Relaxed point defects in CuLiAlGaS4 (I-4)

Each is one defect in a periodic cell, named by the atoms that it adds and removes. Nearby atoms may have rearranged, and its site needn't be the most stable one. Unless it was free, the lattice is the bulk crystal's, which may come from another functional.

Al in place of one S atom (Al7Cu6Ga6Li6S23, charge +1), relaxed in r2SCAN:
48
Lattice="2.6978 -8.0934 -5.2339 2.6978 8.0934 -5.2339 8.0934 -2.6978 5.2339" pbc="T T T"
Li 5.485 2.556 -7.874
Li 5.532 -2.663 -7.822
Ga 7.632 0.302 -7.347
S 4.007 -4.016 -6.59
S 4.094 1.228 -6.453
S 6.761 -1.427 -6.19
Al 5.418 -5.364 -5.488
Al 10.81 -0.025 -5.153
Cu 2.767 2.691 -5.237
Cu 8.186 -2.861 -5.085
Al 5.359 -0.073 -5.082
Al 4.685 -7.616 -4.537
S 6.619 -4.154 -3.968
S 6.754 1.341 -3.972
S 4.18 4.058 -4.007
S 12.118 -4.059 -3.912
S 4.04 -1.418 -3.875
S 9.564 -1.425 -3.898
Li 2.733 0.101 -2.651
Ga 10.738 2.683 -2.68
Ga 5.563 2.784 -2.71
Li 8.088 -5.438 -2.619
Ga 5.408 -2.751 -2.639
Li 8.125 -0.031 -2.586
Ga 10.825 -2.727 -2.537
S 4.204 1.523 -1.445
S 9.481 -9.307 -1.301
S 4.089 -4.043 -1.301
S 9.459 -4.011 -1.253
S 6.711 -1.451 -1.29
S 1.336 -1.378 -1.335
S 9.511 1.416 -1.26
S 6.834 4.056 -1.299
S 6.803 -6.843 -1.196
Cu 10.497 5.189 -0.266
Al 2.716 -2.727 -0.102
Cu 5.407 0.039 -0.107
Cu 5.443 -5.423 -0.024
Cu 10.774 -5.42 0.027
Al 8.099 -2.699 -0.016
Al 8.124 2.703 -0.022
S 3.727 -1.078 1.073
S 9.379 -1.301 1.232
S 6.795 1.346 1.205
S 9.422 -6.759 1.33
S 6.781 -4.024 1.27
Li 5.31 -2.487 2.509
Ga 8.116 0.064 2.545

Al in place of one S atom (Al7Cu6Ga6Li6S23, charge +3), loosely relaxed in r2SCAN:
48
Lattice="2.6978 -8.0934 -5.2339 2.6978 8.0934 -5.2339 8.0934 -2.6978 5.2339" pbc="T T T"
Li 5.407 -2.713 -7.872
Ga 8.002 0.077 -7.699
S 3.946 -4.026 -6.476
S 6.738 -1.306 -6.487
S 4.069 1.287 -6.542
Al 5.513 -5.069 -5.359
Cu 2.731 2.651 -5.263
Cu 8.099 -2.661 -5.225
Al 5.373 -0.002 -5.228
Al 10.785 0.02 -5.189
Cu 8.092 2.708 -5.191
Al 5.431 5.175 -5.243
S 4.106 -1.37 -3.971
S 9.516 -1.365 -3.959
S 6.74 1.302 -3.96
S 12.057 -4.053 -3.922
S 6.722 -3.966 -3.905
S 4.11 3.938 -3.935
Li 2.67 0.014 -2.818
Li 2.692 -5.449 -2.724
Ga 5.548 2.701 -2.708
Ga 10.643 2.662 -2.713
Li 8.109 -5.388 -2.578
Ga 10.776 -2.684 -2.594
Ga 5.382 -2.639 -2.594
Li 8.138 -0.031 -2.554
Li 8.142 5.404 -2.462
S 4.097 -4.07 -1.346
S 9.425 -3.931 -1.26
S 9.538 -9.33 -1.178
S 6.724 -6.785 -1.242
S 1.464 -1.39 -1.188
S 6.663 -1.362 -1.24
S 3.953 1.427 -1.236
S 9.507 1.439 -1.221
S 6.688 3.956 -1.229
Cu 10.633 5.206 -0.138
Cu 10.716 -5.304 0.024
Al 8.064 -2.644 -0.01
Al 8.079 2.676 0.03
Cu 5.34 0.024 0.053
Al 2.512 0.19 0.206
S 9.352 -1.275 1.247
S 9.369 -6.666 1.286
S 6.758 -3.993 1.284
S 3.923 -1.38 1.252
S 6.775 1.334 1.297
Ga 8.094 0.022 2.606

Al in place of one S atom (Al7Cu6Ga6Li6S23, charge +5), loosely relaxed in r2SCAN:
48
Lattice="2.6978 -8.0934 -5.2339 2.6978 8.0934 -5.2339 8.0934 -2.6978 5.2339" pbc="T T T"
Li 5.259 -2.741 -8.103
Li 5.346 2.73 -7.792
Ga 8.396 -0.581 -7.004
S 4.001 1.271 -6.553
S 3.91 -3.889 -6.51
S 6.46 -1.417 -6.536
Al 5.704 -4.624 -5.558
Cu 8.058 -2.544 -5.292
Al 5.253 0.001 -5.199
Cu 8.072 2.66 -5.156
Al 5.394 5.16 -5.222
S 12.004 -3.974 -4.018
S 9.502 -1.33 -3.977
S 6.725 1.228 -3.971
S 4.082 3.899 -3.951
S 4.039 -1.358 -3.913
S 6.757 -3.876 -3.822
Li 2.677 0.13 -2.886
Ga 10.554 2.619 -2.765
Ga 5.645 2.755 -2.834
Li 8.052 -5.41 -2.556
Ga 10.715 -2.707 -2.603
Ga 5.357 -2.57 -2.542
Li 8.119 -0.057 -2.511
Li 8.249 5.395 -2.407
S 4.123 -4.033 -1.273
S 9.357 -3.92 -1.266
S 6.631 3.985 -1.26
S 6.732 -6.848 -1.151
S 1.441 -1.44 -1.246
S 6.612 -1.302 -1.174
S 9.458 1.45 -1.223
S 9.607 -9.257 -1.133
S 3.855 1.509 -1.075
Cu 10.685 5.227 -0.204
Cu 10.777 -0.048 -0.062
Al 2.511 0.084 -0.053
Cu 10.668 -5.228 0.032
Al 8.032 -2.617 -0.003
Al 8.038 2.699 0.012
Cu 5.394 0.076 0.126
Al 8.188 -8.03 0.153
S 9.316 -1.236 1.241
S 6.72 -3.994 1.27
S 3.759 -1.205 1.312
S 6.76 1.403 1.336
S 9.423 -6.611 1.356
Ga 8.112 0.088 2.597

Al in place of one S atom (Al7Cu6Ga6Li6S23, charge -1), relaxed in r2SCAN:
48
Lattice="2.6978 -8.0934 -5.2339 2.6978 8.0934 -5.2339 8.0934 -2.6978 5.2339" pbc="T T T"
Li 5.527 -2.589 -7.888
Li 5.588 2.431 -7.888
Ga 7.725 0.501 -7.291
S 4.092 -4.036 -6.59
S 4.072 1.193 -6.471
S 6.805 -1.358 -6.26
Al 5.494 -5.347 -5.278
Cu 2.723 2.67 -5.276
Cu 2.755 -2.756 -5.221
Cu 8.246 -2.762 -5.153
Al 5.372 -0.087 -5.123
Al 4.393 -7.369 -4.349
S 4.135 4.05 -4.054
S 12.004 -4.142 -3.988
S 6.725 1.353 -3.996
S 6.769 -3.995 -3.926
S 4.069 -1.401 -3.857
S 9.624 -1.413 -3.911
Li 8.096 -0.075 -2.652
Ga 10.786 2.58 -2.724
Ga 5.476 2.77 -2.727
Li 8.118 -5.439 -2.616
Ga 10.839 -2.79 -2.579
Ga 5.436 -2.733 -2.597
Li 2.684 0.052 -2.545
S 9.435 -9.429 -1.43
S 1.194 -1.458 -1.403
S 4.188 1.529 -1.404
S 6.8 4.043 -1.368
S 4.072 -3.987 -1.269
S 9.445 1.354 -1.323
S 9.48 -4.02 -1.221
S 6.725 -1.433 -1.234
S 6.944 -6.82 -1.1
Al 2.627 -2.633 -0.119
Cu 5.343 0.007 -0.058
Al 8.055 2.656 -0.078
Cu 10.593 5.29 -0.071
Al 8.257 -8.208 0.045
Cu 5.443 -5.428 -0.045
Al 8.111 -2.716 0.018
S 3.594 -0.991 1.084
S 6.792 1.294 1.215
S 9.528 -6.853 1.314
S 6.8 -4.069 1.261
S 9.398 -1.32 1.255
Li 5.209 -2.465 2.349
Ga 8.133 0.036 2.604

Al in place of one S atom (Al7Cu6Ga6Li6S23, charge -3), relaxed in r2SCAN:
48
Lattice="2.6978 -8.0934 -5.2339 2.6978 8.0934 -5.2339 8.0934 -2.6978 5.2339" pbc="T T T"
Li 5.554 -2.677 -8.023
Ga 8.047 0.026 -7.774
S 4.026 -3.882 -6.651
S 4.184 1.231 -6.604
S 6.826 -1.465 -6.438
Cu 2.781 2.675 -5.374
Al 5.56 -0.048 -5.274
Cu 8.283 -2.778 -5.232
Cu 2.737 -2.586 -5.241
Al 5.378 5.392 -5.211
Al 5.019 -4.921 -4.842
Al 4.078 -7.095 -4.302
S 6.912 1.314 -4.194
S 4.124 3.984 -4.096
S 12.013 -4.176 -4.049
S 9.665 -1.393 -4.016
S 6.74 -3.815 -3.851
S 4.133 -1.251 -3.927
Li 8.135 -0.044 -2.755
Li 8.103 -5.371 -2.667
Li 2.944 -5.334 -2.717
Ga 10.919 -2.732 -2.678
Ga 5.081 2.114 -2.611
Li 8.046 5.151 -2.593
Ga 5.437 -2.536 -2.539
Li 2.824 0.219 -2.452
S 9.454 -9.427 -1.475
S 1.331 -1.446 -1.37
S 9.47 1.372 -1.379
S 6.924 -6.864 -1.278
S 4.146 -3.893 -1.269
S 9.475 -3.878 -1.298
S 6.623 3.775 -1.331
S 6.727 -1.246 -1.176
S 3.336 1.295 -0.409
Cu 10.569 5.209 -0.17
Al 8.259 -8.143 -0.064
Cu 5.561 -5.376 -0.147
Al 8.022 2.62 -0.108
Al 8.13 -2.599 0.004
Cu 5.195 -0.002 0.17
S 9.492 -6.749 1.224
S 6.905 -4.063 1.206
S 9.46 -1.269 1.25
S 6.794 1.285 1.243
S 3.984 -1.524 1.405
Ga 8.161 -5.451 2.544
Ga 8.151 0.056 2.599

Al in place of one S atom (Al7Cu6Ga6Li6S23, charge +2, atomic moments summing to 0.6 μB), relaxed in r2SCAN:
48
Lattice="2.6978 -8.0934 -5.2339 2.6978 8.0934 -5.2339 8.0934 -2.6978 5.2339" pbc="T T T"
Li 5.478 -2.701 -7.846
Ga 7.821 0.166 -7.496
S 3.979 -4.032 -6.537
S 4.094 1.249 -6.497
S 6.752 -1.396 -6.307
Al 5.463 -5.266 -5.439
Al 5.431 5.277 -5.294
Al 10.797 0.004 -5.157
Cu 2.761 2.67 -5.248
Cu 8.156 -2.788 -5.142
Al 5.372 -0.038 -5.14
S 6.654 -4.08 -3.954
S 6.749 1.332 -3.964
S 4.158 4.008 -3.98
S 12.087 -4.072 -3.903
S 4.07 -1.399 -3.924
S 9.543 -1.396 -3.919
Li 2.726 -5.476 -2.675
Li 2.726 0.078 -2.728
Ga 5.539 2.734 -2.69
Ga 10.704 2.698 -2.672
Li 8.098 -5.416 -2.615
Ga 5.396 -2.703 -2.623
Ga 10.805 -2.709 -2.56
Li 8.13 -0.023 -2.567
S 4.123 1.478 -1.383
S 4.096 -4.062 -1.324
S 9.441 -3.978 -1.261
S 1.402 -1.357 -1.254
S 6.689 -1.415 -1.271
S 6.788 4.014 -1.28
S 9.495 -9.306 -1.248
S 6.767 -6.802 -1.208
S 9.519 1.429 -1.239
Cu 10.506 5.188 -0.218
Cu 5.433 -5.388 0.028
Cu 10.749 -5.375 0.012
Al 8.085 -2.673 -0.016
Cu 5.364 0.041 -0.042
Al 8.104 2.688 0
Al 2.159 0.326 0.465
S 9.372 -1.291 1.235
S 3.808 -1.201 1.152
S 6.786 1.338 1.24
S 9.394 -6.7 1.317
S 6.778 -3.997 1.29
Li 5.359 -2.557 2.608
Ga 8.109 0.047 2.565

Al in place of one S atom (Al7Cu6Ga6Li6S23, charge -2, atomic moments summing to 0.5 μB), relaxed in r2SCAN:
48
Lattice="2.6978 -8.0934 -5.2339 2.6978 8.0934 -5.2339 8.0934 -2.6978 5.2339" pbc="T T T"
Li 5.556 -2.69 -8.029
Ga 8.038 -0.141 -7.798
S 4.018 -3.862 -6.659
S 4.172 1.243 -6.616
S 6.801 -1.502 -6.42
Cu 2.781 2.675 -5.364
Al 5.545 -0.04 -5.283
Cu 8.27 -2.808 -5.22
Cu 2.723 -2.579 -5.238
Al 5.422 5.351 -5.217
Al 5.039 -4.916 -4.932
Al 4.15 -7.095 -4.289
S 6.893 1.326 -4.199
S 4.134 3.987 -4.097
S 12.044 -4.131 -4.032
S 9.624 -1.387 -4.014
S 6.696 -3.829 -3.852
S 4.123 -1.243 -3.939
Li 8.072 -5.376 -2.671
Li 2.868 -5.314 -2.723
Ga 10.882 -2.711 -2.666
Li 8.126 -0.011 -2.743
Ga 5.091 2.127 -2.65
Ga 5.427 -2.511 -2.548
Li 2.893 0.269 -2.462
Li 8.081 5.149 -2.529
S 9.496 -9.383 -1.383
S 1.402 -1.431 -1.369
S 9.489 1.391 -1.362
S 6.836 -6.893 -1.344
S 4.151 -3.915 -1.308
S 9.457 -3.886 -1.307
S 6.627 3.76 -1.315
S 6.73 -1.243 -1.183
S 3.374 1.272 -0.345
Cu 10.583 5.169 -0.237
Al 8.18 -8.101 -0.059
Cu 5.556 -5.374 -0.149
Al 8.042 2.629 -0.091
Al 8.128 -2.598 0.004
Cu 5.245 -0.03 0.194
S 9.446 -6.716 1.212
S 6.892 -4.058 1.21
S 9.46 -1.272 1.26
S 6.808 1.303 1.262
S 4.04 -1.57 1.407
Ga 8.148 -5.416 2.561
Ga 8.161 0.063 2.593

Al in place of one S atom (Al7Cu6Ga6Li6S23, charge -4, atomic moments summing to 0.7 μB), loosely relaxed in r2SCAN:
48
Lattice="2.6978 -8.0934 -5.2339 2.6978 8.0934 -5.2339 8.0934 -2.6978 5.2339" pbc="T T T"
Li 5.624 -2.549 -8.06
Ga 7.989 0.094 -7.821
S 4.215 -3.645 -6.57
S 4.218 1.212 -6.643
S 6.879 -1.413 -6.42
Al 5.564 -0.038 -5.26
Cu 8.273 -2.78 -5.201
Cu 2.75 -2.561 -5.204
Al 5.083 -4.857 -4.884
Al 4.09 -7.04 -4.434
S 6.892 1.343 -4.164
S 4.09 4.04 -4.158
S 12.004 -4.159 -4.064
S 9.602 -1.382 -3.934
S 4.153 -1.217 -3.876
S 6.773 -3.82 -3.783
Li 2.953 -5.344 -2.779
Li 8.156 -5.481 -2.733
Ga 10.9 -2.759 -2.671
Li 8.095 -0.013 -2.703
Ga 4.982 2.158 -2.682
Li 7.891 5.031 -2.635
Ga 5.451 -2.525 -2.519
Li 2.826 0.289 -2.445
S 9.186 -9.572 -1.475
S 1.306 -1.413 -1.429
S 9.468 1.402 -1.397
S 6.88 -6.845 -1.293
S 4.111 -3.882 -1.296
S 9.469 -3.945 -1.332
S 6.551 3.68 -1.256
S 6.722 -1.247 -1.148
S 3.442 1.319 -0.368
Cu 5.53 -5.366 -0.152
Cu 10.888 -0.022 -0.215
Cu 10.527 5.244 -0.207
Al 8.166 -8.201 -0.087
Al 2.649 -2.655 -0.037
Al 8.169 -2.618 -0.028
Al 7.998 2.549 -0.032
Cu 5.274 0.01 0.307
S 9.555 -1.347 1.119
S 9.46 -6.779 1.167
S 6.892 -4.053 1.175
S 3.93 -1.519 1.388
S 6.954 1.166 1.37
Ga 8.152 -5.451 2.49
Ga 8.383 -0.146 2.908

Al in place of one Li atom (Al7Cu6Ga6Li5S24, charge +2), loosely relaxed in r2SCAN:
48
Lattice="2.6978 -8.0934 -5.2339 2.6978 8.0934 -5.2339 8.0934 -2.6978 5.2339" pbc="T T T"
Li 5.379 -2.703 -7.85
Al 5.395 2.697 -7.85
Ga 8.123 -0.043 -7.776
S 4.089 1.342 -6.555
S 4.007 -4.108 -6.51
S 6.759 -1.298 -6.489
Al 5.41 -5.339 -5.277
Al 10.795 -0.072 -5.274
Cu 2.715 -2.706 -5.228
Cu 8.104 -2.711 -5.229
Al 5.453 -0.003 -5.195
Cu 8.08 2.661 -5.233
Al 5.316 5.411 -5.186
S 6.688 -4.032 -3.96
S 12.09 -4.026 -3.978
S 4.102 -1.35 -3.982
S 9.5 -1.362 -3.961
S 4.089 4.008 -3.952
S 4.061 -6.703 -3.906
S 6.679 1.383 -3.937
Ga 5.421 -2.669 -2.683
Ga 10.771 -2.73 -2.688
Li 8.13 -5.396 -2.618
Li 2.691 0.018 -2.627
Li 8.06 -0.022 -2.587
Ga 5.383 2.704 -2.584
Ga 10.75 2.731 -2.555
S 9.481 -9.392 -1.306
S 6.75 -6.812 -1.256
S 3.996 -4.035 -1.313
S 9.513 -3.968 -1.264
S 1.322 -1.392 -1.264
S 4.044 1.412 -1.254
S 9.459 1.403 -1.273
S 6.728 3.988 -1.273
S 6.667 -1.452 -1.243
Cu 10.778 -10.769 0.009
Al 8.108 -2.702 -0.017
Cu 5.39 0.018 0.008
Cu 10.792 0.013 -0.009
Al 8.085 2.694 -0.007
S 6.838 -4.116 1.221
S 3.947 -1.306 1.249
S 9.388 -1.329 1.238
S 9.442 -6.782 1.319
S 6.811 1.323 1.256
Li 5.398 -2.72 2.568
Ga 8.106 0.003 2.579

Al in place of one Li atom (Al7Cu6Ga6Li5S24, charge +1, atomic moments summing to 0.5 μB), loosely relaxed in r2SCAN:
48
Lattice="2.6978 -8.0934 -5.2339 2.6978 8.0934 -5.2339 8.0934 -2.6978 5.2339" pbc="T T T"
Li 5.414 -2.674 -7.841
S 4.103 1.352 -6.569
S 4.014 -4.093 -6.54
S 6.787 -1.289 -6.477
Al 5.355 -5.355 -5.254
Cu 2.715 -2.713 -5.235
Cu 8.095 -2.701 -5.202
Cu 13.469 -2.685 -5.202
Al 5.47 -0.005 -5.217
Cu 8.082 2.661 -5.243
Al 5.362 5.374 -5.205
S 6.669 -4.052 -3.964
S 12.072 -4.032 -3.955
S 9.526 -1.361 -3.957
S 4.094 -1.337 -3.991
S 4.042 -6.702 -3.895
S 6.669 1.395 -3.938
S 4.094 4.009 -3.949
Al 2.687 -5.389 -2.702
Ga 5.403 -2.68 -2.701
Ga 10.767 -2.724 -2.656
Ga 5.526 -8.177 -2.633
Li 8.108 -5.408 -2.591
Li 2.666 0.009 -2.615
Li 8.097 0.014 -2.623
Ga 5.365 2.695 -2.572
Ga 10.714 2.799 -2.59
Li 8.101 5.342 -2.567
S 3.995 -4.062 -1.358
S 9.49 -9.394 -1.291
S 6.691 -1.422 -1.327
S 9.448 1.43 -1.263
S 6.788 -6.82 -1.202
S 9.485 -3.965 -1.245
S 1.333 -1.395 -1.221
S 4.018 1.407 -1.239
S 6.7 3.967 -1.236
Al 8.14 -8.137 -0.006
Al 8.063 -2.673 -0.028
Cu 5.392 -0.015 -0.019
Cu 10.79 0.03 -0.019
Al 8.073 2.682 0.015
S 6.747 -4.017 1.217
S 4.099 -1.48 1.212
S 9.374 -1.321 1.229
S 6.783 1.312 1.262
S 9.42 -6.735 1.35
Ga 8.092 0.002 2.583

Al in place of one Cu atom (Al7Cu5Ga6Li6S24, charge +2), loosely relaxed in r2SCAN:
48
Lattice="2.6978 -8.0934 -5.2339 2.6978 8.0934 -5.2339 8.0934 -2.6978 5.2339" pbc="T T T"
Li 5.408 -2.731 -7.824
Ga 8.109 -0.082 -7.787
S 4.006 -4.108 -6.489
S 6.746 -1.311 -6.484
S 4.049 1.302 -6.507
Al 5.425 -5.365 -5.277
Cu 8.064 -2.736 -5.218
Al 13.48 -2.698 -5.231
Al 5.391 0.001 -5.216
Al 10.749 0.027 -5.193
Cu 2.719 2.692 -5.231
Cu 8.074 2.703 -5.243
Al 5.427 5.37 -5.182
S 4.079 -6.804 -3.986
S 12.092 -3.992 -3.988
S 4.105 -1.376 -3.97
S 9.491 -1.385 -3.985
S 6.678 1.378 -3.973
S 4.105 4.031 -3.959
S 6.655 -4.049 -3.94
Ga 10.707 2.679 -2.677
Li 8.098 -5.403 -2.629
Li 2.672 -5.346 -2.601
Ga 5.391 -2.679 -2.615
Ga 10.756 -2.616 -2.564
Li 2.741 0.01 -2.637
Li 8.07 -0.005 -2.633
Ga 5.396 2.688 -2.626
Li 8.056 5.365 -2.647
S 9.503 -9.394 -1.256
S 6.714 -6.82 -1.283
S 4.05 -3.958 -1.278
S 9.477 -3.981 -1.296
S 6.721 -1.408 -1.272
S 4.073 1.412 -1.264
S 9.477 1.396 -1.276
S 6.712 3.978 -1.266
S 1.285 -1.387 -1.248
Al 8.07 2.66 -0.063
Cu 10.783 -5.37 0.001
Al 8.097 -2.696 -0.034
Cu 5.42 0.013 0
S 6.791 -4.05 1.238
S 9.366 -6.698 1.261
S 9.407 -1.353 1.251
S 3.99 -1.303 1.264
S 6.836 1.326 1.276
Ga 8.187 0.025 2.547

Al in place of one Cu atom (Al7Cu5Ga6Li6S24, charge +1, atomic moments summing to 0.4 μB), loosely relaxed in r2SCAN:
48
Lattice="2.6978 -8.0934 -5.2339 2.6978 8.0934 -5.2339 8.0934 -2.6978 5.2339" pbc="T T T"
Ga 8.068 -0.064 -7.872
Li 5.419 -2.716 -7.839
S 4.007 -4.091 -6.505
S 6.756 -1.291 -6.496
S 4.048 1.318 -6.47
Al 5.368 -5.408 -5.281
Cu 8.067 -2.713 -5.21
Al 5.405 0.001 -5.213
Al 10.691 0.106 -5.188
Cu 2.709 2.695 -5.179
Cu 8.097 2.679 -5.202
S 3.992 -6.91 -4.128
S 6.639 -4.07 -3.977
S 4.118 -1.389 -3.983
S 9.479 -1.358 -3.961
S 12.071 -3.962 -3.916
S 6.693 1.357 -3.935
S 4.146 4.03 -3.949
Li 2.677 -5.41 -2.672
Li 2.77 0.025 -2.678
Li 8.086 -5.391 -2.628
Ga 5.395 -2.71 -2.624
Li 8.093 0.002 -2.572
Ga 5.412 2.691 -2.604
Ga 10.773 2.743 -2.582
Li 8.132 5.377 -2.568
Ga 10.752 -2.609 -2.531
S 9.401 -9.219 -1.262
S 6.651 -6.796 -1.323
S 4.107 -4.055 -1.301
S 9.443 -3.965 -1.266
S 1.531 -1.496 -1.279
S 6.704 -1.424 -1.265
S 4.068 1.416 -1.269
S 6.716 3.996 -1.26
S 9.503 1.425 -1.235
Al 10.641 5.22 -0.29
Cu 10.761 -5.382 0.007
Al 2.842 -2.792 0.049
Al 8.068 -2.698 0.004
Cu 5.405 0.013 0.004
Al 8.12 2.736 -0.042
S 6.824 1.378 1.234
S 9.341 -6.682 1.286
S 6.803 -4.065 1.279
S 4.039 -1.339 1.298
S 9.359 -1.332 1.291
Ga 8.112 0.079 2.559

One Cu vacancy (Al12Cu11Ga12Li12S48, charge -1), relaxed in r2SCAN:
95
Lattice="-8.0934 -8.0934 -5.2339 8.0934 -8.0934 -5.2339 5.3956 -5.3956 10.4678" pbc="T T T"
S 1.428 -14.868 -9.232
Li 0.012 -13.525 -7.896
S 1.378 -17.457 -6.52
S -4.012 -12.089 -6.502
S 1.362 -12.079 -6.522
Cu 2.695 -18.872 -5.238
Cu 2.685 -13.503 -5.248
Al -0.001 -10.801 -5.246
Al 5.396 -10.787 -5.198
S 4.114 -17.551 -3.962
S 1.268 -14.823 -3.97
S -1.287 -12.163 -3.969
S 4.093 -12.184 -3.97
S -4.114 -9.436 -3.969
S 1.275 -9.425 -3.977
S 6.668 -9.417 -3.999
S -1.284 -6.771 -3.976
S 4.113 -6.757 -3.975
Li 8.075 -10.76 -2.655
Ga -5.406 -8.063 -2.662
Ga 5.4 -8.134 -2.669
Li 2.69 -16.189 -2.617
Ga -0.008 -13.492 -2.619
Ga 5.384 -13.487 -2.613
Li -2.705 -10.79 -2.613
Li 2.695 -10.795 -2.621
Ga -0.002 -8.095 -2.623
Li -2.699 -5.392 -2.621
Li 2.705 -5.398 -2.627
S -1.339 -14.763 -1.264
S 4.059 -14.77 -1.259
S 1.32 -12.209 -1.267
S 6.728 -12.207 -1.273
S -1.328 -9.37 -1.267
S 4.055 -9.369 -1.274
S -4.065 -6.814 -1.278
S 1.323 -6.811 -1.269
S 6.712 -6.835 -1.296
S -1.347 -3.98 -1.266
S 4.067 -20.158 -1.237
Cu 5.394 -16.194 0.001
Al -2.699 -13.481 0.023
Al 2.686 -13.492 0.006
Al 8.095 -13.487 0.003
Cu -0.014 -10.794 0.01
Cu 5.389 -10.79 -0.014
Al -2.708 -8.091 0.001
Al 2.695 -8.096 -0.002
Al 8.089 -8.097 -0.025
Cu -0.011 -5.389 0.001
Cu 5.408 -5.417 -0.013
Al 2.691 -2.693 -0.032
S 3.965 -17.513 1.261
S 1.4 -14.85 1.279
S 6.808 -14.856 1.266
S -1.431 -12.103 1.291
S 3.973 -12.117 1.262
S 9.38 -12.118 1.271
S 1.411 -9.463 1.272
S 6.811 -9.466 1.254
S -1.423 -6.723 1.273
S 3.981 -6.727 1.266
S 1.422 -4.069 1.262
Ga 2.689 -16.194 2.611
Ga 8.099 -16.184 2.615
Li 5.388 -13.489 2.613
Ga 2.693 -10.793 2.622
Ga 8.092 -10.786 2.613
Li -0.006 -8.094 2.628
Li 5.401 -8.095 2.612
Ga 2.698 -5.39 2.612
Li -0.041 -13.505 2.661
Li 10.817 -13.473 2.655
Ga -2.74 -10.799 2.665
S 4.023 -14.912 3.962
S 9.419 -14.917 3.973
S 1.366 -12.062 3.97
S 6.76 -12.071 3.96
S -1.364 -9.508 3.966
S 4.025 -9.505 3.963
S 9.397 -9.497 3.967
S 1.376 -6.672 3.967
S 4.023 -4.118 3.972
Cu 2.684 -13.496 5.228
Cu 8.096 -13.487 5.228
Al 5.394 -10.788 5.232
Al 10.794 -10.795 5.201
Cu 2.713 -8.078 5.244
Cu 8.077 -8.088 5.243
Al -0.012 -10.794 5.263
S 1.292 -9.407 6.498
S 6.668 -9.428 6.506
S 4.131 -6.77 6.522
Ga 5.426 -8.085 7.898
S 6.711 -6.825 9.235
